Relaxed structures: F-43m GaAs(110) on P-43m Cu3VSe4(110)

2 cells of GaAs(110) on 1 of Cu3VSe4(110), with [001] along [001]; the film is strained by −1.8% and −1.8% in the plane and +1.1% along its normal. The learned potential PET-MAD placed the film on the substrate, for up to three pairs of terminations. DFT then relaxed up to 6 Å on each side of the interface, with the rest of the substrate held and the rest of the film rigid, and the same atoms of each slab alone.

The interface (24 As, 18 Cu, 24 Ga, 24 Se and 6 V atoms), relaxed in r2SCAN+rVV10:
96
Lattice="5.5464 0 0 0 7.8438 0 0 0 61.44" pbc="T T F"
Se 4.11 0.018 6.71
Cu 3.091 2.006 7.171
Cu 5.542 0.001 8.617
Se 1.463 5.954 8.567
V 2.76 7.822 8.645
Se 1.378 1.976 8.693
Cu 2.793 1.952 10.613
Se 4.128 3.928 10.648
Cu 2.732 5.874 10.582
Se 4.127 7.818 10.553
Se 1.415 2.002 12.564
Cu 0 3.922 12.564
V 2.773 3.922 12.564
Se 1.415 5.842 12.564
Cu 2.773 1.961 14.525
Se 4.131 3.922 14.484
Cu 2.773 5.883 14.525
Se 4.131 0 14.566
Cu 0 0 16.486
V 2.773 0 16.486
Se 1.415 1.92 16.486
Se 1.415 5.923 16.486
Se 4.131 0 18.406
Cu 2.773 1.961 18.447
Cu 2.773 5.883 18.447
Se 4.131 3.922 18.488
Se 1.415 2.002 20.408
Cu 0 3.922 20.408
V 2.773 3.922 20.408
Se 1.415 5.842 20.408
Se 4.131 3.922 22.328
Se 4.131 0 22.409
Cu 2.773 1.961 22.369
Cu 2.773 5.883 22.369
Cu 0 0 24.33
V 2.773 0 24.33
Se 1.415 1.92 24.33
Se 1.415 5.923 24.33
Se 4.13 0.001 26.247
Cu 2.76 1.962 26.291
Se 4.159 3.904 26.325
Cu 2.802 5.866 26.274
V 2.787 3.901 28.225
Se 1.416 5.831 28.229
Se 1.48 2.023 28.29
Cu 0.01 3.898 28.27
Se 4.074 3.843 30.193
Cu 2.428 5.487 30.301
As 1.343 1.952 31.96
As 1.176 5.915 32.174
Ga 5.466 3.849 32.418
Ga 0.028 0.112 32.657
Ga 2.402 1.966 34.182
Ga 2.477 5.858 34.238
As 3.849 0.013 34.313
As 3.88 3.891 34.258
Ga 5.256 0 36.315
As 1.119 1.96 36.276
Ga 5.239 3.91 36.294
As 1.115 5.872 36.279
Ga 2.466 1.954 38.311
As 3.875 3.916 38.311
Ga 2.466 5.876 38.311
As 3.875 7.838 38.311
As 1.102 1.955 40.331
Ga 5.24 3.915 40.331
As 1.102 5.877 40.331
Ga 5.24 7.837 40.331
Ga 2.466 1.954 42.351
As 3.875 3.916 42.351
Ga 2.466 5.876 42.351
As 3.875 7.838 42.351
As 1.102 1.955 44.371
Ga 5.24 3.915 44.371
As 1.102 5.877 44.371
Ga 5.24 7.837 44.371
Ga 2.466 1.954 46.392
As 3.875 3.916 46.392
Ga 2.466 5.876 46.392
As 3.875 7.838 46.392
As 1.102 1.955 48.412
Ga 5.24 3.915 48.412
As 1.102 5.877 48.412
Ga 5.24 7.837 48.412
Ga 2.482 1.953 50.41
Ga 2.482 5.875 50.41
As 3.901 3.915 50.45
As 3.901 7.837 50.45
As 1.099 1.95 52.424
As 1.099 5.872 52.424
Ga 5.223 3.912 52.542
Ga 5.223 7.833 52.542
Ga 2.88 1.948 54.044
Ga 2.88 5.869 54.044
As 4.078 3.908 54.731
As 4.078 7.83 54.731

The strained slab of F-43m GaAs(110) alone (24 As and 24 Ga atoms), relaxed in r2SCAN+rVV10:
48
Lattice="5.5464 0 0 0 7.8438 0 0 0 35.84" pbc="T T F"
As 1.301 1.948 6.542
As 1.301 5.87 6.542
Ga 0.105 3.909 7.237
Ga 0.105 7.831 7.237
Ga 2.445 1.948 8.732
Ga 2.445 5.87 8.731
As 3.871 3.909 8.853
As 3.871 7.831 8.853
As 1.128 1.948 10.822
As 1.128 5.87 10.822
Ga 5.254 3.909 10.871
Ga 5.254 7.831 10.871
Ga 2.468 1.947 12.868
As 3.877 3.909 12.868
Ga 2.468 5.869 12.868
As 3.877 7.831 12.868
As 1.103 1.948 14.888
Ga 5.241 3.908 14.888
As 1.103 5.87 14.888
Ga 5.241 7.83 14.888
Ga 2.468 1.947 16.908
As 3.877 3.909 16.908
Ga 2.468 5.869 16.908
As 3.877 7.831 16.908
As 1.103 1.948 18.928
Ga 5.241 3.908 18.928
As 1.103 5.87 18.928
Ga 5.241 7.83 18.928
Ga 2.468 1.947 20.948
As 3.877 3.909 20.948
Ga 2.468 5.869 20.948
As 3.877 7.831 20.948
As 1.103 1.948 22.969
Ga 5.241 3.908 22.969
As 1.103 5.87 22.969
Ga 5.241 7.83 22.969
Ga 2.483 1.946 24.966
As 3.902 3.908 25.007
Ga 2.483 5.868 24.966
As 3.902 7.83 25.007
As 1.1 1.943 26.981
As 1.1 5.865 26.981
Ga 5.225 3.905 27.099
Ga 5.225 7.826 27.099
Ga 2.882 1.941 28.601
Ga 2.882 5.862 28.601
As 4.079 3.901 29.288
As 4.079 7.823 29.288
